Relaxed structures from a DFT study of one Mn atom on free-standing monolayer 1H-MoSe2 with a vacancy of one Mo and all its six Se neighbours

They can include metastable forms and reference structures, such as a clean host or a free molecule. Learned potentials proposed many of the starting structures, and made any amorphous part.

A slab (MnMo26Se48, net moment 3 μB), relaxed in r2SCAN+rVV10:
75
Lattice="14.8664 8.5831 0 -14.8664 8.5831 0 0 0 17" pbc="T T F"
Se 9.781 7.493 6.692
Se -3.367 13.42 6.743
Se 1.582 4.651 6.836
Se -1.587 4.77 6.758
Se -3.29 7.597 6.838
Se 0.01 7.644 6.842
Se 6.538 7.554 6.83
Se 11.99 10.204 6.801
Se 8.359 10.425 6.849
Se -4.966 10.469 6.842
Se -1.64 10.518 6.8
Se 1.659 10.521 6.827
Se -6.729 13.246 6.817
Se 3.341 13.417 6.835
Se -4.857 4.632 6.859
Se 4.849 4.627 6.865
Se -9.96 7.555 6.889
Se -6.599 7.562 6.873
Se 3.268 7.557 6.851
Se -8.361 10.39 6.873
Se 4.966 10.467 6.867
Se 6.665 13.299 6.879
Se -11.891 10.217 6.998
Se -0.003 13.748 7.375
Mn 13.862 9.073 8.136
Mo 11.399 8.154 8.394
Mo 0.002 11.468 8.412
Mo -2.135 14.691 8.403
Mo 1.312 2.894 8.525
Mo -1.349 3.029 8.461
Mo -6.521 5.63 8.517
Mo 3.231 5.631 8.517
Mo 6.521 5.633 8.493
Mo -3.24 5.667 8.492
Mo 0 5.719 8.497
Mo -8.275 8.497 8.546
Mo 4.922 8.522 8.497
Mo 8.228 8.498 8.469
Mo -4.936 8.552 8.495
Mo -1.65 8.603 8.483
Mo 1.656 8.594 8.498
Mo -10.021 11.317 8.534
Mo 10.11 11.272 8.469
Mo -6.668 11.374 8.495
Mo 6.678 11.38 8.507
Mo -3.274 11.481 8.456
Mo 3.301 11.473 8.508
Mo -5.076 14.228 8.462
Mo 5.023 14.252 8.58
Mo 2.081 14.484 8.616
Mo -11.53 8.232 8.667
Se 0.854 16.547 9.218
Se 12.019 10.147 10.004
Se -4.83 4.599 10.126
Se -3.276 7.601 10.141
Se 6.568 7.561 10.142
Se -0.002 7.652 10.142
Se 4.969 10.447 10.14
Se 8.394 10.401 10.115
Se -4.928 10.492 10.121
Se -1.616 10.568 10.105
Se 1.607 10.55 10.121
Se -6.694 13.269 10.148
Se -3.29 13.45 10.143
Se 3.076 1.785 10.152
Se -1.586 4.737 10.216
Se 1.558 4.682 10.211
Se 4.875 4.658 10.161
Se 9.855 7.511 10.185
Se -6.548 7.56 10.166
Se 3.268 7.576 10.156
Se -8.318 10.425 10.172
Se 6.72 13.258 10.193
Se -9.853 7.544 10.308
Se 3.357 13.329 10.298

A slab (MnMo26Se48, net moment 3 μB), relaxed in r2SCAN+rVV10:
75
Lattice="14.8664 8.5831 0 -14.8664 8.5831 0 0 0 17" pbc="T T F"
Se 9.934 7.567 6.742
Se -3.491 13.335 6.691
Se 8.103 4.742 6.816
Se -8.245 4.796 6.841
Se -4.929 4.786 6.826
Se -1.581 4.795 6.835
Se -10.051 7.653 6.836
Se -6.692 7.661 6.85
Se 6.58 7.658 6.841
Se -5.06 10.496 6.828
Se 4.93 10.544 6.837
Se 8.286 10.513 6.8
Se -1.663 10.637 6.847
Se 3.334 13.433 6.757
Se -0.037 13.893 6.802
Se 1.557 4.787 6.891
Se 4.812 4.756 6.874
Se -3.322 7.678 6.866
Se -0.021 7.731 6.879
Se 3.245 7.695 6.872
Se -8.44 10.496 6.865
Se 1.579 10.67 6.858
Se 2.895 1.785 7.002
Se -2.966 1.733 7.373
Mn -0.083 16.08 8.139
Mo -4.937 2.877 8.411
Mo 11.649 7.999 8.403
Mo -2.109 14.406 8.393
Mo 4.786 2.855 8.535
Mo -9.917 5.749 8.497
Mo -6.6 5.746 8.497
Mo -3.285 5.733 8.507
Mo 6.512 5.731 8.495
Mo 9.779 5.683 8.461
Mo 3.216 5.777 8.546
Mo -11.706 8.296 8.526
Mo -8.378 8.591 8.517
Mo -5.029 8.612 8.495
Mo 4.934 8.642 8.495
Mo 8.302 8.616 8.455
Mo -1.675 8.704 8.506
Mo 1.61 8.731 8.516
Mo -6.732 11.44 8.492
Mo -3.397 11.487 8.467
Mo 6.622 11.462 8.482
Mo 3.284 11.553 8.491
Mo -0.053 11.728 8.467
Mo 1.946 14.51 8.461
Mo -1.293 3.171 8.618
Mo -0.017 5.833 8.581
Mo 1.358 3.09 8.671
Se -0.119 1.079 9.225
Se -0.073 13.945 10.003
Se -4.93 4.726 10.121
Se -8.244 4.781 10.141
Se 8.141 4.761 10.148
Se 9.998 7.619 10.144
Se -3.339 7.691 10.138
Se 6.618 7.679 10.121
Se -5.038 10.518 10.141
Se 8.341 10.509 10.104
Se 4.941 10.555 10.14
Se -1.666 10.679 10.113
Se 1.564 10.71 10.125
Se 3.079 1.796 10.153
Se 4.866 4.777 10.172
Se -10.034 7.616 10.212
Se -6.674 7.652 10.155
Se 3.268 7.742 10.165
Se -0.029 7.802 10.192
Se -8.399 10.502 10.161
Se -3.438 13.389 10.184
Se 3.307 13.45 10.215
Se -1.651 4.856 10.299
Se 1.602 4.888 10.309

A slab (MnMo26Se48, net moment 1 μB), relaxed in r2SCAN+rVV10:
75
Lattice="14.8664 8.5831 0 -14.8664 8.5831 0 0 0 17" pbc="T T F"
Se 1.563 4.828 6.743
Se -1.597 4.988 6.691
Se -2.84 1.717 6.802
Se -4.847 4.753 6.848
Se 4.939 4.783 6.8
Se 8.253 4.79 6.841
Se -9.947 7.603 6.835
Se 9.943 7.61 6.757
Se 3.319 7.688 6.841
Se 6.643 7.673 6.838
Se -3.271 7.766 6.829
Se 0.032 7.826 6.817
Se -8.28 10.508 6.826
Se -3.236 13.509 6.836
Se -8.184 4.784 6.879
Se -6.58 7.67 6.866
Se 8.427 10.512 6.858
Se -4.909 10.596 6.85
Se 5.019 10.556 6.873
Se -1.58 10.692 6.865
Se 1.689 10.668 6.874
Se 3.344 13.471 6.89
Se 0.074 13.814 7.001
Se 2.962 1.752 7.375
Mn -0.925 0.663 8.138
Mo 4.939 2.886 8.412
Mo 1.077 3.124 8.402
Mo -1.362 3.255 8.393
Mo -4.707 2.813 8.467
Mo -6.515 5.731 8.506
Mo 3.288 5.717 8.455
Mo 6.592 5.749 8.483
Mo -3.243 5.83 8.467
Mo 9.914 5.762 8.497
Mo 0.008 5.904 8.461
Mo 11.569 8.274 8.461
Mo -8.283 8.61 8.508
Mo 4.994 8.621 8.495
Mo 8.34 8.594 8.491
Mo -4.917 8.681 8.496
Mo -1.617 8.741 8.493
Mo 1.684 8.709 8.495
Mo -6.613 11.474 8.497
Mo 3.372 11.54 8.546
Mo 6.732 11.455 8.516
Mo -3.26 11.591 8.517
Mo 0.056 11.642 8.535
Mo -1.852 14.622 8.525
Mo -9.83 5.729 8.58
Mo -11.499 8.163 8.617
Mo 1.974 14.492 8.669
Se -13.899 8.194 9.218
Se -2.777 1.722 10.003
Se -4.809 4.735 10.114
Se 1.575 4.745 10.142
Se 4.908 4.738 10.105
Se 8.24 4.797 10.141
Se 3.318 7.644 10.121
Se -6.56 7.677 10.139
Se -3.262 7.736 10.142
Se 6.647 7.659 10.14
Se 0.029 7.784 10.148
Se -8.331 10.538 10.121
Se 8.47 10.505 10.125
Se -8.119 4.756 10.192
Se -1.576 4.914 10.184
Se 9.972 7.626 10.216
Se 5.048 10.513 10.166
Se -4.926 10.586 10.155
Se 1.68 10.612 10.172
Se -1.595 10.654 10.161
Se -3.276 13.513 10.212
Se -0.008 13.65 10.152
Se -9.861 7.633 10.299
Se 3.409 13.382 10.309

A slab (MnMo26Se48, net moment 3 μB), relaxed in r2SCAN+rVV10:
75
Lattice="14.8664 8.5831 0 -14.8664 8.5831 0 0 0 17" pbc="T T F"
Se 1.601 4.72 6.836
Se 8.189 4.736 6.839
Se -1.593 4.784 6.785
Se -10.023 7.645 6.837
Se 9.935 7.561 6.785
Se 0.005 7.7 6.846
Se -1.631 10.618 6.85
Se -3.314 13.443 6.817
Se 3.256 13.458 6.849
Se 2.973 1.754 6.891
Se -4.849 4.663 6.879
Se 4.875 4.71 6.858
Se -8.228 4.766 6.852
Se -6.614 7.609 6.855
Se 6.6 7.621 6.855
Se -3.288 7.662 6.857
Se 3.279 7.661 6.852
Se 12.089 10.167 6.909
Se -8.367 10.464 6.854
Se -4.979 10.516 6.855
Se 4.98 10.526 6.854
Se 8.409 10.466 6.874
Se 1.612 10.629 6.863
Se -0.025 13.803 6.88
Mn -0.615 0.402 8.503
Mo -4.707 2.717 8.5
Mo 4.802 2.787 8.5
Mo 1.358 2.885 8.499
Mo -1.338 3.023 8.5
Mo -6.556 5.682 8.5
Mo -3.24 5.72 8.5
Mo 3.256 5.722 8.5
Mo 6.549 5.687 8.5
Mo 9.853 5.691 8.5
Mo -9.922 5.752 8.5
Mo 0.006 5.762 8.5
Mo 11.612 8.14 8.5
Mo -11.745 8.368 8.5
Mo -8.312 8.561 8.5
Mo -4.965 8.597 8.5
Mo 4.947 8.603 8.5
Mo 8.301 8.551 8.5
Mo -1.635 8.673 8.5
Mo 1.636 8.671 8.5
Mo -6.682 11.428 8.5
Mo 6.678 11.439 8.5
Mo -3.304 11.503 8.5
Mo 3.307 11.516 8.5
Mo -0.032 11.666 8.5
Mo -1.917 14.602 8.5
Mo 1.747 14.581 8.5
Se 2.972 1.754 10.109
Se -4.85 4.663 10.121
Se 4.875 4.709 10.143
Se -8.228 4.766 10.148
Se -6.615 7.609 10.145
Se 6.6 7.621 10.145
Se -3.288 7.661 10.143
Se 3.278 7.661 10.149
Se 12.091 10.166 10.091
Se -8.368 10.464 10.146
Se -4.979 10.516 10.146
Se 4.98 10.526 10.146
Se 8.408 10.466 10.126
Se 1.612 10.629 10.138
Se -0.025 13.804 10.121
Se 1.6 4.719 10.163
Se 8.189 4.736 10.161
Se -1.594 4.783 10.214
Se -10.023 7.644 10.163
Se 9.935 7.561 10.215
Se 0.004 7.7 10.154
Se -1.631 10.618 10.151
Se -3.314 13.443 10.184
Se 3.256 13.458 10.151

A slab (MnMo26Se48, net moment 1 μB), relaxed in r2SCAN+rVV10:
75
Lattice="14.8664 8.5831 0 -14.8664 8.5831 0 0 0 17" pbc="T T F"
Se -1.573 4.643 6.847
Se 4.882 4.75 6.845
Se -8.332 4.82 6.827
Se -4.971 4.777 6.799
Se 1.581 4.769 6.808
Se 8.215 4.778 6.835
Se -3.313 7.617 6.84
Se 10.068 7.638 6.848
Se -10.087 7.695 6.827
Se -6.678 7.659 6.823
Se -0.022 7.679 6.834
Se 3.272 7.68 6.833
Se 6.622 7.659 6.84
Se -8.384 10.509 6.832
Se -5.007 10.508 6.832
Se 8.253 10.514 6.799
Se -1.664 10.579 6.845
Se 1.582 10.606 6.832
Se 4.903 10.553 6.823
Se -3.331 13.427 6.809
Se 3.166 13.487 6.828
Se 2.97 1.816 6.857
Se -0.08 13.702 6.858
Se -2.983 1.733 7.261
Mo -4.949 2.867 8.382
Mo 4.802 2.828 8.489
Mo 1.358 2.96 8.501
Mo -6.649 5.746 8.47
Mo -3.3 5.665 8.471
Mo 6.565 5.727 8.486
Mo 9.882 5.717 8.503
Mo -10.017 5.793 8.477
Mo -0.002 5.765 8.502
Mo 3.259 5.755 8.484
Mo -11.8 8.481 8.481
Mo -8.359 8.61 8.48
Mo -5.002 8.587 8.479
Mo -1.668 8.633 8.486
Mo 4.938 8.637 8.479
Mo 8.319 8.624 8.472
Mo 1.616 8.669 8.484
Mo -6.69 11.448 8.484
Mo -3.346 11.481 8.485
Mo 3.24 11.532 8.48
Mo 6.574 11.484 8.47
Mo -0.04 11.609 8.489
Mo -1.876 14.526 8.502
Mo 1.629 14.579 8.482
Mo -1.1 2.921 8.623
Mo 11.796 8.091 8.625
Mn -14.607 8.447 8.678
Se -1.49 0.871 10.105
Se 2.976 1.81 10.139
Se -4.958 4.716 10.087
Se -8.326 4.817 10.116
Se 4.884 4.755 10.128
Se 8.197 4.765 10.146
Se -6.677 7.648 10.128
Se -3.325 7.612 10.116
Se -10.089 7.693 10.13
Se -0.019 7.7 10.146
Se 3.277 7.684 10.131
Se 6.62 7.672 10.117
Se -8.38 10.502 10.135
Se -5.008 10.501 10.132
Se 8.312 10.534 10.087
Se -1.668 10.574 10.128
Se 1.59 10.605 10.135
Se 4.914 10.556 10.128
Se 3.168 13.49 10.13
Se -0.071 13.699 10.14
Se -1.599 4.714 10.2
Se 1.604 4.777 10.179
Se 9.993 7.626 10.201
Se -3.326 13.403 10.179

A slab (MnMo26Se48, net moment 3 μB), relaxed in r2SCAN+rVV10:
75
Lattice="14.8664 8.5831 0 -14.8664 8.5831 0 0 0 17" pbc="T T F"
Se -3.007 1.735 6.846
Se -3.289 7.614 6.849
Se 0.002 7.609 6.849
Se -1.607 4.628 6.858
Se 1.606 4.631 6.855
Se -4.911 4.707 6.853
Se 4.916 4.709 6.859
Se -8.273 4.775 6.85
Se 8.277 4.778 6.85
Se -6.629 7.623 6.853
Se 3.289 7.61 6.855
Se 6.627 7.624 6.853
Se -10.05 7.651 6.851
Se 10.053 7.661 6.861
Se -11.848 10.312 6.865
Se -8.329 10.485 6.861
Se -4.947 10.513 6.853
Se 4.949 10.511 6.856
Se 8.333 10.481 6.855
Se -1.619 10.555 6.857
Se 1.622 10.554 6.863
Se -3.209 13.461 6.855
Se 3.214 13.46 6.853
Se 0.011 13.692 6.866
Mo -1.398 2.72 8.497
Mo 1.391 2.739 8.501
Mo -4.83 2.788 8.497
Mo 4.831 2.789 8.501
Mo -9.957 5.748 8.501
Mo -6.594 5.694 8.498
Mo -3.272 5.677 8.496
Mo 0 5.663 8.498
Mo 3.273 5.669 8.5
Mo 6.6 5.701 8.501
Mo 9.961 5.751 8.5
Mo -11.79 8.393 8.503
Mo 11.81 8.434 8.499
Mn -14.841 8.572 8.502
Mo -8.317 8.578 8.499
Mo -4.954 8.583 8.497
Mo -1.637 8.599 8.497
Mo 1.638 8.598 8.5
Mo 4.956 8.581 8.501
Mo 8.313 8.578 8.5
Mo -6.628 11.448 8.5
Mo 6.637 11.445 8.5
Mo -3.273 11.496 8.499
Mo 3.279 11.496 8.502
Mo 0 11.589 8.501
Mo -1.678 14.593 8.502
Mo 1.702 14.598 8.505
Se -1.608 4.627 10.136
Se 1.603 4.633 10.145
Se -4.91 4.707 10.141
Se 4.916 4.709 10.142
Se -8.27 4.775 10.149
Se 8.277 4.777 10.15
Se -6.627 7.622 10.142
Se -3.289 7.613 10.145
Se 0 7.609 10.148
Se 3.288 7.609 10.146
Se 6.628 7.624 10.148
Se -10.045 7.652 10.15
Se 10.055 7.662 10.138
Se -11.847 10.314 10.136
Se -8.327 10.485 10.138
Se -4.946 10.511 10.144
Se 4.951 10.511 10.146
Se 8.335 10.482 10.143
Se -1.621 10.553 10.141
Se 1.621 10.552 10.139
Se -3.212 13.46 10.146
Se 0.01 13.687 10.137
Se -3.004 1.734 10.154
Se 3.216 13.457 10.151
